Relaxed structures from a DFT study of gaseous IF; name: iodine monofluoride

They can include metastable forms and fragments. An ion may have rearranged or come apart. Learned potentials proposed many of the starting structures.

The neutral form of IF (1 F and 1 I atoms, singlet), relaxed in ωB97X-D3(BJ):
2
pbc="F F F"
I 0.017 0.885 -0.353
F -0.017 -0.885 0.353

The cation of IF (1 F and 1 I atoms, charge +1, doublet), relaxed in ωB97X-D3(BJ):
2
pbc="F F F"
I 0.013 0.839 -0.366
F -0.013 -0.839 0.366

The anion of IF (1 F and 1 I atoms, charge -1, doublet), relaxed in ωB97X-D3(BJ):
2
pbc="F F F"
I 0.024 1.095 -0.43
F -0.024 -1.095 0.43
